Relaxed structures: I41/amd Mg2NF(001) on F-43m ScPtSb(100)

5 cells of Mg2NF(001) on 4 of ScPtSb(100), with [120] along [01-1]; the film is strained by −3.5% and −3.5% in the plane and +3.3% along its normal. The learned potential PET-MAD placed the film on the substrate, for up to three pairs of terminations. DFT then relaxed up to 6 Å on each side of the interface, with the rest of the substrate held and the rest of the film rigid, and the same atoms of each slab alone.

The interface (40 F, 80 Mg, 40 N, 28 Pt, 28 Sb and 28 Sc atoms), relaxed in r2SCAN+rVV10:
244
Lattice="0 8.9639 0 -8.9639 0 0 0 0 56" pbc="T T F"
Pt -2.237 4.48 6.921
Pt -6.719 8.962 6.921
Sb -2.239 2.065 7.918
Sb -6.719 2.415 7.913
Sb -6.721 6.547 7.918
Sb -2.237 6.897 7.913
Sc -4.448 0.001 8.101
Sc -0.029 0.002 8.099
Sc -8.93 4.483 8.101
Sc -4.511 4.484 8.099
Pt -8.961 2.242 9.62
Pt -4.48 2.243 9.62
Pt -8.962 6.724 9.62
Pt -4.479 6.724 9.62
Sb -8.958 0.001 11.202
Sb -4.483 0.001 11.202
Sc -6.719 2.247 11.18
Sc -2.237 2.239 11.179
Sb -4.476 4.483 11.202
Sb -0.001 4.483 11.202
Sc -6.719 6.721 11.179
Sc -2.237 6.729 11.18
Pt -6.723 0 12.767
Pt -2.241 0 12.767
Pt -6.723 4.482 12.767
Pt -2.241 4.482 12.767
Sc -4.482 0 14.352
Sc 0 0 14.352
Sb -6.723 2.241 14.352
Sb -2.241 2.241 14.352
Sc -4.482 4.482 14.352
Sc 0 4.482 14.352
Sb -6.723 6.723 14.352
Sb -2.241 6.723 14.352
Pt -4.482 2.241 15.936
Pt 0 2.241 15.936
Pt -4.482 6.723 15.936
Pt 0 6.723 15.936
Sb -4.482 0 17.521
Sb 0 0 17.521
Sc -6.723 2.241 17.521
Sc -2.241 2.241 17.521
Sb -4.482 4.482 17.521
Sb 0 4.482 17.521
Sc -6.723 6.723 17.521
Sc -2.241 6.723 17.521
Pt -6.723 0 19.105
Pt -2.241 0 19.105
Pt -6.723 4.482 19.105
Pt -2.241 4.482 19.105
Sc -4.482 0 20.69
Sc 0 0 20.69
Sb -6.723 2.241 20.69
Sb -2.241 2.241 20.69
Sc -4.482 4.482 20.69
Sc 0 4.482 20.69
Sb -6.723 6.723 20.69
Sb -2.241 6.723 20.69
Pt -4.482 2.241 22.275
Pt 0 2.241 22.275
Pt -4.482 6.723 22.275
Pt 0 6.723 22.275
Sc -6.72 2.234 23.846
Sb -4.486 4.483 23.816
Sb -0.005 4.482 23.808
Sb -4.487 0.002 23.943
Sb -0.007 0.006 23.854
Sc -2.253 2.197 23.855
Sc -2.259 6.732 23.853
Sc -6.715 6.776 23.861
Pt -6.74 4.508 25.343
Pt -2.22 0.012 25.447
Pt -2.236 4.422 25.358
Pt -6.759 0.044 25.46
Sc -4.459 4.323 26.896
Sc -0.025 4.474 26.919
Sc -8.956 0.023 26.995
Sb -6.688 2.352 27.014
Sb -6.882 6.723 27.039
Sb -1.971 6.686 26.955
Sb -2.308 2.198 27.088
Sc -4.697 0.308 27.645
Pt -4.376 6.648 27.854
Pt -0.01 2.212 28.426
N -4.948 0.414 29.704
Mg -3.998 2.373 29.824
F -0.511 4.909 29.849
Mg -2.403 5.892 29.826
Mg -5.978 7.413 29.904
Mg -7.58 4.006 30.006
Mg -0.621 0.419 30.413
F -5.822 3.046 30.478
N -3.218 4.133 30.522
F -7.659 8.487 30.494
N -8.564 2.242 30.575
N -6.861 5.736 30.642
N -1.5 7.583 30.58
Mg -6.706 1.278 30.733
F -2.418 1.386 30.773
Mg -1.423 3.237 30.818
Mg -8.664 6.635 30.825
Mg -3.312 8.52 30.837
Mg -5.021 4.949 30.959
F -4.322 6.852 31.008
Mg -8.567 2.286 32.648
Mg -3.22 4.054 32.664
Mg -6.847 5.804 32.706
Mg -1.496 7.554 32.658
F -0.536 0.458 32.84
Mg -5.021 0.442 33.027
N -6.792 1.327 33.029
F -4.123 2.234 33.119
N -1.413 3.16 33.06
N -5.032 4.907 33.126
N -8.645 6.712 33.097
N -3.251 8.537 33.102
F -2.358 5.823 33.242
F -5.945 7.627 33.199
F -7.714 4.011 33.252
Mg -2.309 1.356 33.433
Mg -5.911 3.144 33.505
Mg -4.148 6.707 33.451
Mg -7.754 8.505 33.458
Mg -0.552 4.934 33.551
Mg -6.822 1.343 35.257
Mg -1.444 3.136 35.257
Mg -5.029 4.929 35.257
Mg -8.615 6.722 35.257
Mg -3.236 8.515 35.257
F -5.029 0.448 35.667
N -2.339 1.344 35.672
F -8.614 2.241 35.667
N -5.924 3.136 35.672
F -3.236 4.033 35.667
N -0.546 4.929 35.672
F -6.821 5.826 35.667
N -4.131 6.722 35.672
F -1.443 7.619 35.667
N -7.717 8.515 35.672
Mg -0.546 0.447 36.086
Mg -4.131 2.24 36.086
Mg -7.717 4.033 36.086
Mg -2.339 5.826 36.086
Mg -5.924 7.619 36.086
Mg -2.339 1.344 37.835
Mg -5.924 3.137 37.835
Mg -0.546 4.93 37.835
Mg -4.132 6.723 37.835
Mg -7.717 8.515 37.835
N -0.546 0.448 38.25
N -4.131 2.24 38.25
N -7.717 4.033 38.25
N -2.339 5.826 38.25
N -5.924 7.619 38.25
F -6.819 1.344 38.252
F -1.441 3.137 38.252
F -5.027 4.929 38.252
F -8.612 6.722 38.252
F -3.234 8.515 38.252
Mg -5.028 0.447 38.665
Mg -8.613 2.24 38.665
Mg -3.235 4.032 38.665
Mg -6.82 5.825 38.665
Mg -1.442 7.618 38.665
Mg -0.547 0.447 40.413
Mg -4.133 2.24 40.413
Mg -7.718 4.033 40.413
Mg -2.34 5.825 40.413
Mg -5.926 7.618 40.413
N -5.028 0.447 40.829
F -2.339 1.344 40.824
N -8.614 2.24 40.829
F -5.925 3.137 40.824
N -3.235 4.033 40.829
F -0.547 4.93 40.824
N -6.821 5.826 40.829
F -4.132 6.723 40.824
N -1.442 7.618 40.829
F -7.718 8.515 40.824
Mg -6.821 1.344 41.243
Mg -1.442 3.136 41.243
Mg -5.028 4.929 41.243
Mg -8.613 6.722 41.243
Mg -3.235 8.515 41.243
Mg -5.028 0.448 42.992
Mg -8.614 2.241 42.992
Mg -3.235 4.034 42.992
Mg -6.821 5.826 42.992
Mg -1.442 7.619 42.992
F -0.545 0.447 43.408
N -6.821 1.344 43.407
F -4.13 2.24 43.408
N -1.442 3.137 43.407
F -7.716 4.033 43.408
N -5.028 4.93 43.407
F -2.338 5.826 43.408
N -8.613 6.722 43.407
F -5.923 7.619 43.408
N -3.235 8.515 43.407
Mg -2.338 1.343 43.821
Mg -5.924 3.136 43.821
Mg -0.546 4.929 43.821
Mg -4.131 6.722 43.821
Mg -7.717 8.514 43.821
Mg -6.82 1.344 45.549
Mg -1.442 3.137 45.549
Mg -5.027 4.929 45.549
Mg -8.613 6.722 45.549
Mg -3.235 8.515 45.549
F -5.026 0.448 45.86
F -8.612 2.24 45.86
F -3.234 4.033 45.86
F -6.819 5.826 45.86
F -1.441 7.619 45.86
N -2.337 1.345 46.001
N -5.923 3.138 46.001
N -0.545 4.931 46.001
N -4.13 6.723 46.001
N -7.716 8.516 46.001
Mg -0.544 0.449 46.41
Mg -4.13 2.242 46.41
Mg -7.715 4.035 46.41
Mg -2.337 5.828 46.41
Mg -5.922 7.62 46.41
Mg -2.337 1.346 48.255
Mg -5.922 3.139 48.255
Mg -0.544 4.931 48.255
Mg -4.129 6.724 48.255
Mg -7.715 8.517 48.255
N -0.543 0.451 48.51
N -4.128 2.244 48.51
N -7.714 4.036 48.51
N -2.335 5.829 48.51
N -5.921 7.622 48.51
Mg -5.026 0.45 49.022
Mg -8.611 2.243 49.022
Mg -3.233 4.036 49.022
Mg -6.819 5.829 49.022
Mg -1.44 7.621 49.022
F -6.817 1.349 49.137
F -1.439 3.142 49.137
F -5.025 4.934 49.137
F -8.61 6.727 49.137
F -3.232 8.52 49.137

The strained slab of I41/amd Mg2NF(001) alone (40 F, 80 Mg and 40 N atoms), relaxed in r2SCAN+rVV10:
160
Lattice="0 8.9639 0 -8.9639 0 0 0 0 33.6" pbc="T T F"
F -2.357 1.359 7.216
F -5.943 3.152 7.218
F -0.565 4.945 7.22
F -4.15 6.737 7.22
F -7.735 8.53 7.217
Mg -0.565 0.462 7.317
Mg -4.15 2.255 7.318
Mg -7.736 4.048 7.319
Mg -2.357 5.84 7.319
Mg -5.943 7.633 7.319
N -5.046 0.462 7.808
N -8.632 2.254 7.808
N -3.254 4.047 7.808
N -6.839 5.84 7.808
N -1.461 7.633 7.808
Mg -6.839 1.358 8.081
Mg -1.461 3.151 8.081
Mg -5.046 4.944 8.082
Mg -8.632 6.737 8.082
Mg -3.253 8.53 8.082
Mg -5.046 0.462 9.92
Mg -8.632 2.255 9.92
Mg -3.253 4.047 9.92
Mg -6.839 5.841 9.92
Mg -1.46 7.634 9.92
N -6.839 1.358 10.321
N -1.461 3.151 10.321
N -5.046 4.944 10.321
N -8.632 6.737 10.321
N -3.253 8.53 10.321
F -0.564 0.462 10.444
F -4.15 2.255 10.443
F -7.735 4.048 10.441
F -2.357 5.84 10.441
F -5.942 7.633 10.442
Mg -2.357 1.358 10.783
Mg -5.943 3.151 10.782
Mg -0.564 4.944 10.782
Mg -4.149 6.737 10.782
Mg -7.735 8.529 10.782
Mg -6.839 1.358 12.517
Mg -1.461 3.151 12.517
Mg -5.046 4.944 12.517
Mg -8.632 6.737 12.517
Mg -3.253 8.53 12.517
F -5.046 0.463 12.927
N -2.356 1.358 12.932
F -8.631 2.255 12.927
N -5.941 3.151 12.932
F -3.253 4.048 12.927
N -0.563 4.944 12.932
F -6.838 5.841 12.927
N -4.149 6.737 12.932
F -1.46 7.634 12.927
N -7.734 8.53 12.932
Mg -0.563 0.462 13.346
Mg -4.148 2.255 13.346
Mg -7.734 4.048 13.346
Mg -2.356 5.84 13.346
Mg -5.941 7.633 13.346
Mg -2.356 1.359 15.095
Mg -5.941 3.152 15.095
Mg -0.563 4.945 15.095
Mg -4.149 6.737 15.095
Mg -7.734 8.53 15.095
N -0.563 0.462 15.51
F -6.837 1.359 15.512
N -4.148 2.255 15.51
F -1.458 3.151 15.512
N -7.734 4.048 15.51
F -5.044 4.944 15.512
N -2.356 5.841 15.51
F -8.629 6.737 15.512
N -5.941 7.634 15.51
F -3.251 8.53 15.512
Mg -5.045 0.462 15.925
Mg -8.63 2.254 15.925
Mg -3.252 4.047 15.925
Mg -6.837 5.84 15.925
Mg -1.459 7.633 15.925
Mg -0.564 0.462 17.673
Mg -4.15 2.255 17.673
Mg -7.735 4.048 17.673
Mg -2.357 5.84 17.673
Mg -5.943 7.633 17.673
N -5.045 0.462 18.089
F -2.356 1.359 18.084
N -8.63 2.255 18.089
F -5.942 3.152 18.084
N -3.252 4.048 18.089
F -0.564 4.945 18.084
N -6.838 5.84 18.089
F -4.149 6.737 18.084
N -1.459 7.633 18.089
F -7.735 8.53 18.084
Mg -6.838 1.359 18.503
Mg -1.459 3.151 18.503
Mg -5.045 4.944 18.503
Mg -8.63 6.737 18.503
Mg -3.252 8.53 18.503
Mg -5.045 0.463 20.252
Mg -8.631 2.256 20.252
Mg -3.252 4.048 20.252
Mg -6.838 5.841 20.252
Mg -1.459 7.634 20.252
F -0.562 0.462 20.668
N -6.838 1.359 20.667
F -4.147 2.255 20.668
N -1.459 3.152 20.667
F -7.733 4.048 20.668
N -5.045 4.944 20.667
F -2.355 5.841 20.668
N -8.63 6.737 20.667
F -5.94 7.633 20.668
N -3.252 8.53 20.667
Mg -2.355 1.358 21.081
Mg -5.941 3.151 21.081
Mg -0.563 4.944 21.081
Mg -4.148 6.736 21.081
Mg -7.734 8.529 21.081
Mg -6.837 1.359 22.809
Mg -1.459 3.151 22.809
Mg -5.044 4.944 22.809
Mg -8.63 6.737 22.809
Mg -3.251 8.53 22.809
F -5.043 0.463 23.12
F -8.629 2.255 23.12
F -3.251 4.048 23.12
F -6.836 5.841 23.12
F -1.458 7.634 23.12
N -2.354 1.36 23.261
N -5.94 3.153 23.261
N -0.562 4.945 23.261
N -4.147 6.738 23.261
N -7.733 8.531 23.261
Mg -0.561 0.464 23.67
Mg -4.146 2.257 23.67
Mg -7.732 4.05 23.67
Mg -2.354 5.842 23.67
Mg -5.939 7.635 23.67
Mg -2.353 1.361 25.515
Mg -5.939 3.153 25.515
Mg -0.561 4.946 25.515
Mg -4.146 6.739 25.515
Mg -7.732 8.532 25.515
N -0.56 0.466 25.77
N -4.145 2.258 25.77
N -7.731 4.051 25.77
N -2.352 5.844 25.77
N -5.938 7.637 25.77
Mg -5.043 0.465 26.282
Mg -8.628 2.258 26.282
Mg -3.25 4.051 26.282
Mg -6.836 5.843 26.282
Mg -1.457 7.636 26.282
F -6.834 1.364 26.397
F -1.456 3.156 26.397
F -5.042 4.949 26.397
F -8.627 6.742 26.397
F -3.249 8.535 26.397
